Relaxed point defects in CuAlTe2 (Pmc21)

Each is one defect in a periodic cell, named by the atoms that it adds and removes. Nearby atoms may have rearranged, and its site needn't be the most stable one. Unless it was free, the lattice is the bulk crystal's, which may come from another functional.

One interstitial H atom (Al12Cu12HTe24, charge -1), loosely relaxed in r2SCAN:
49
Lattice="0 7.3788 -7.0221 0 7.3788 7.0221 12.6888 0 0" pbc="T T T"
Te 2.114 6.068 -4.359
Te 6.324 6.084 -4.399
Te 10.594 6.082 -4.399
Te 0.016 9.881 -4.427
Te 4.216 9.884 -4.428
Te 8.461 9.897 -4.436
Cu 8.458 4.887 -3.622
Al 2.117 8.547 -3.5
Al 6.345 8.567 -3.543
Al 10.578 8.564 -3.544
Cu 4.227 4.94 -3.375
Cu 12.688 4.945 -3.373
Te 8.461 4.631 -1.068
Te 2.113 1.323 -0.868
Te 6.291 1.278 -0.884
Te 10.63 1.278 -0.88
Te 2.114 8.637 -0.865
Te 6.337 8.729 -0.921
Te 10.581 8.73 -0.923
Te 0.023 12.229 -0.886
Te 4.204 12.231 -0.889
Te 8.46 12.306 -0.9
Te 4.373 4.995 -0.815
Te 12.544 4.998 -0.814
Al 2.115 6.115 -0.058
Cu 8.46 9.886 -0.071
Cu 8.46 2.282 0.027
Cu 0.013 2.559 -0.002
Cu 4.213 2.556 -0.004
Al 2.115 13.601 0.016
Al 6.319 13.575 -0.013
Al 10.601 13.575 -0.013
Al 6.892 6.365 0.122
Al 10.024 6.371 0.125
Cu 0.023 9.804 0.06
Cu 4.203 9.804 0.056
H 8.454 6.977 0.628
Te 8.463 9.826 2.527
Te 2.118 6.102 2.622
Te 4.237 9.901 2.634
Te 12.685 9.906 2.636
Te 6.315 6.052 2.686
Te 10.613 6.052 2.688
Cu 8.465 4.963 3.548
Al 6.352 8.535 3.496
Al 10.576 8.536 3.499
Al 2.117 8.562 3.51
Cu 0.051 4.911 3.559
Cu 4.186 4.913 3.558

One interstitial H atom (Al12Cu12HTe24, atomic moments summing to 0.7 μB), loosely relaxed in r2SCAN:
49
Lattice="0 7.3788 -7.0221 0 7.3788 7.0221 12.6888 0 0" pbc="T T T"
Te 8.483 9.845 -4.458
Te 12.657 9.862 -4.472
Te 10.541 6.036 -4.447
Te 2.096 6.111 -4.449
Te 6.337 6.095 -4.408
Te 4.214 10.004 -4.432
Cu 8.435 4.823 -3.575
Cu 4.204 4.951 -3.564
Al 10.569 8.496 -3.558
Al 2.131 8.597 -3.6
Al 6.304 8.593 -3.596
Cu 12.676 4.947 -3.536
Te 4.214 4.83 -0.985
Te 8.488 4.812 -0.994
Te 12.68 4.832 -0.961
Te 6.331 8.644 -0.957
Te 2.072 8.653 -0.953
Te 0.002 12.214 -0.956
Te 10.572 1.245 -0.944
Te 2.11 1.286 -0.946
Te 6.361 1.285 -0.864
Te 10.538 8.636 -0.916
Te 4.235 12.234 -0.919
Te 8.449 12.188 -0.913
Al 6.361 6.149 -0.174
Al 2.108 6.177 -0.109
Al 10.569 6.16 -0.06
Cu 4.202 9.77 -0.062
Al 10.568 13.538 -0.065
Al 2.1 13.574 -0.067
Cu 4.221 2.417 0.02
Cu 8.496 2.415 -0.005
Cu 12.674 2.402 -0.025
Cu 12.65 9.793 -0.013
Al 6.352 13.57 -0.015
Cu 8.426 9.755 0.061
Te 6.562 5.985 2.43
Te 2.051 6.12 2.539
Te 4.134 9.92 2.501
Te 10.603 6.084 2.585
Te 8.245 9.769 2.624
Te 12.587 9.909 2.555
Al 2.033 8.604 3.421
Al 10.448 8.583 3.427
Cu 8.574 4.847 3.547
Cu 12.684 4.897 3.494
Al 5.937 8.278 3.562
Cu 4.33 5.736 3.673
H 4.542 7.304 4.111

One interstitial H atom (Al24Cu24HTe48, charge +1), relaxed in r2SCAN:
97
Lattice="12.6888 -7.3788 0 12.6888 7.3788 0 0 -7.3788 14.0443" pbc="T T T"
Cu 12.683 -4.976 0.006
Cu 8.458 2.414 0.013
Cu 12.683 2.424 0.011
Cu 16.916 2.42 0.012
Cu 21.143 2.417 0.019
Te 12.686 -4.877 2.576
Te 16.91 -4.871 2.572
Te 8.456 -4.834 2.589
Te 2.119 -1.277 2.62
Te 6.368 -1.268 2.621
Te 10.629 -1.261 2.612
Te 19.085 -1.254 2.611
Te 23.253 -1.264 2.618
Te 14.673 -1.202 2.565
Te 8.462 2.525 2.583
Te 16.917 2.539 2.585
Te 12.666 2.56 2.583
H 16.548 -1.218 2.685
Al 10.557 -6.173 3.499
Al 14.79 -6.192 3.504
Cu 4.241 -2.41 3.53
Cu 8.492 -2.405 3.527
Al 6.357 1.199 3.5
Al 10.57 1.214 3.507
Al 19.038 1.238 3.514
Al 14.777 1.316 3.531
Cu 12.683 4.981 3.535
Cu 12.645 -2.5 3.583
Cu 17.025 -2.482 3.552
Cu 21.18 -2.447 3.551
Te 12.687 -9.913 6.102
Te 6.341 -6.095 6.148
Te 10.569 -6.103 6.137
Te 14.8 -6.108 6.14
Te 19.032 -6.103 6.139
Te 4.23 -2.533 6.1
Te 8.458 -2.534 6.098
Te 12.686 -2.541 6.14
Te 16.915 -2.529 6.123
Te 21.149 -2.539 6.115
Te 10.574 1.277 6.143
Te 14.802 1.287 6.158
Al 10.578 -8.581 6.998
Al 14.802 -8.589 6.995
Cu 8.461 -4.952 7.049
Cu 16.915 -4.967 7.044
Al 6.343 -1.207 6.998
Al 10.557 -1.199 7.005
Al 14.79 -1.196 7.008
Al 19.049 -1.195 7.007
Cu 12.685 -4.971 7.051
Cu 21.145 -4.963 7.051
Cu 4.23 -4.947 7.056
Cu 12.68 2.428 7.053
Te 12.686 -12.216 9.62
Te 6.342 -8.647 9.647
Te 10.569 -8.644 9.641
Te 14.801 -8.643 9.642
Te 19.032 -8.647 9.645
Te 4.228 -4.832 9.623
Te 8.455 -4.833 9.617
Te 12.68 -4.833 9.616
Te 16.92 -4.832 9.611
Te 21.147 -4.835 9.617
Te 10.57 -1.266 9.645
Te 14.804 -1.266 9.644
Cu 12.684 -9.788 10.539
Al 2.112 -6.167 10.504
Al 6.344 -6.168 10.504
Al 10.568 -6.169 10.501
Al 14.799 -6.16 10.48
Al 19.033 -6.169 10.496
Al 23.258 -6.169 10.505
Cu 12.686 -2.408 10.547
Cu 8.458 -9.79 10.552
Cu 16.915 -9.785 10.551
Cu 8.457 -2.41 10.551
Cu 16.916 -2.411 10.552
Te 8.456 -9.918 13.123
Te 12.673 -9.932 13.114
Te 16.919 -9.929 13.131
Te 2.109 -6.114 13.149
Te 14.8 -6.082 13.134
Te 19.028 -6.1 13.149
Te 8.459 -2.541 13.123
Te 12.685 -2.534 13.119
Te 16.916 -2.536 13.123
Te 6.347 -6.109 13.151
Te 10.574 -6.102 13.151
Te 23.253 -6.106 13.153
Al 14.786 -8.571 13.886
Al 2.111 -8.587 14.016
Al 6.343 -8.584 14.015
Al 10.566 -8.576 13.997
Al 19.041 -8.577 13.979
Al 23.263 -8.58 14.012
Cu 4.225 -4.983 14.042
